Relaxed structures from a DFT study of Mn on Ga's site in GaN (P63mc)

They can include metastable forms and reference structures, such as a clean host or a free molecule. Learned potentials proposed many of the starting structures, and made any amorphous part.

A periodic cell (Ga77MnN78, net moment 4 μB), relaxed in HSE06:
156
Lattice="11.1438 -2.7574 5.1846 -1.592 -8.2721 10.3692 6.3679 -5.5148 -10.3692" pbc="T T T"
N 7.961 -6.443 -8.418
Ga 6.367 -7.357 -7.778
N 6.367 -7.354 -5.825
N 9.547 -7.353 -5.825
N 12.718 -7.354 -5.823
N 4.778 -4.595 -5.838
Ga 6.37 -9.192 -5.183
Ga 4.776 -6.435 -5.189
Ga 7.957 -6.433 -5.191
Ga 11.135 -6.433 -5.185
N 6.372 -9.189 -3.23
N 9.553 -9.19 -3.232
N 12.735 -9.192 -3.231
N 15.916 -9.202 -3.229
N 4.776 -6.433 -3.235
N 7.96 -6.43 -3.237
N 11.14 -6.432 -3.231
N 3.186 -3.679 -3.236
N 6.368 -3.677 -3.238
Ga 4.779 -10.099 -2.581
Ga 7.963 -10.11 -2.592
Ga 11.144 -10.111 -2.593
Ga 14.323 -10.117 -2.592
Ga 9.55 -7.352 -2.594
Ga 12.728 -7.354 -2.592
Ga 15.899 -7.365 -2.608
Ga 6.37 -7.349 -2.594
Ga 4.777 -4.596 -2.595
Ga 7.96 -4.594 -2.594
N 6.422 -12.895 -0.629
N 4.779 -10.051 -0.629
N 7.967 -10.108 -0.639
N 11.147 -10.11 -0.639
N 14.328 -10.111 -0.638
N 9.555 -7.35 -0.64
N 12.736 -7.353 -0.639
N 3.177 -7.337 -0.639
N 6.379 -7.337 -0.641
N 4.781 -4.597 -0.641
N 7.965 -4.589 -0.64
N 11.144 -4.593 -0.638
N 3.195 -1.852 -0.641
Mn 4.773 -11.952 0.003
Ga 7.979 -11.949 -0.005
Ga 11.154 -11.949 0
Ga 14.331 -11.949 0.003
Ga 6.378 -9.177 -0.006
Ga 9.556 -9.189 -0.002
Ga 12.736 -9.191 0
Ga 4.778 -6.434 -0.003
Ga 7.966 -6.427 -0.001
Ga 11.145 -6.432 -0.001
Ga 14.328 -6.434 -0.006
Ga 3.188 -3.683 -0.002
Ga 6.37 -3.677 -0.001
Ga 1.602 -0.931 -0.005
N 4.768 -11.954 1.912
N 9.551 -14.707 1.952
N 7.967 -11.947 1.951
N 11.147 -11.948 1.954
N 14.328 -11.947 1.957
N 3.177 -9.187 1.952
N 6.373 -9.188 1.951
N 9.554 -9.19 1.953
N 12.735 -9.19 1.953
N 1.588 -6.433 1.955
N 4.776 -6.435 1.952
N 7.962 -6.433 1.953
N 11.144 -6.433 1.953
N 3.185 -3.681 1.953
N 6.368 -3.677 1.954
N 9.552 -3.676 1.959
Ga 6.383 -12.879 2.572
Ga 9.556 -12.869 2.591
Ga 12.737 -12.867 2.595
Ga 4.774 -10.093 2.572
Ga 7.963 -10.109 2.589
Ga 11.145 -10.11 2.592
Ga 14.327 -10.107 2.593
Ga 6.37 -7.35 2.591
Ga 9.553 -7.353 2.592
Ga 12.736 -7.352 2.591
Ga 3.182 -7.349 2.591
Ga 1.592 -4.596 2.593
Ga 4.777 -4.597 2.592
Ga 7.959 -4.597 2.595
Ga 11.145 -4.596 2.594
Ga 3.187 -1.843 2.59
Ga 6.366 -1.839 2.593
N 6.363 -12.865 4.527
N 9.549 -12.867 4.546
N 12.732 -12.865 4.548
N 1.591 -10.11 4.545
N 4.775 -10.117 4.528
N 7.959 -10.11 4.544
N 11.142 -10.109 4.547
N 3.184 -7.354 4.546
N 6.365 -7.358 4.545
N 9.551 -7.355 4.547
N 12.735 -7.35 4.545
N 1.592 -4.596 4.547
N 4.774 -4.598 4.546
N 7.95 -4.61 4.547
N 11.144 -4.598 4.548
N 14.278 -15.653 4.568
Ga 12.717 -14.706 5.185
Ga 4.774 -11.95 5.177
Ga 7.957 -11.948 5.178
Ga 11.141 -11.947 5.184
Ga 14.323 -11.935 5.18
Ga 3.184 -9.193 5.179
Ga 6.366 -9.196 5.179
Ga 9.551 -9.192 5.185
Ga 12.731 -9.186 5.185
Ga 1.593 -6.434 5.186
Ga 4.776 -6.435 5.184
Ga 7.956 -6.443 5.185
Ga 11.143 -6.435 5.184
Ga 3.184 -3.677 5.184
Ga 6.366 -3.678 5.183
Ga 9.542 -3.692 5.185
N 12.725 -14.704 7.14
N 7.958 -11.948 7.134
N 11.14 -11.947 7.14
N 3.187 -9.193 7.134
N 6.367 -9.195 7.134
N 9.55 -9.192 7.14
N 1.596 -6.434 7.14
N 4.779 -6.435 7.137
N 7.959 -6.439 7.14
N 11.142 -6.437 7.139
Ga 9.549 -12.866 7.776
Ga 12.732 -12.866 7.776
Ga 1.596 -10.114 7.775
Ga 4.777 -10.112 7.776
Ga 7.959 -10.111 7.777
Ga 11.141 -10.109 7.78
Ga 0.011 -7.357 7.787
Ga 3.189 -7.355 7.776
Ga 6.368 -7.357 7.777
Ga 9.552 -7.356 7.78
N 4.781 -10.111 9.73
N 7.964 -10.108 9.734
N 11.143 -10.109 9.736
N 3.204 -7.355 9.729
N 6.376 -7.355 9.732
N 9.555 -7.355 9.736
Ga 7.962 -11.945 10.372
Ga 11.144 -11.948 10.371
Ga 3.187 -9.193 10.366
Ga 6.371 -9.192 10.372
Ga 9.553 -9.191 10.382
N 11.146 -11.951 12.325
N 6.368 -9.192 12.328
N 9.553 -9.191 12.345
Ga 7.954 -10.113 12.976
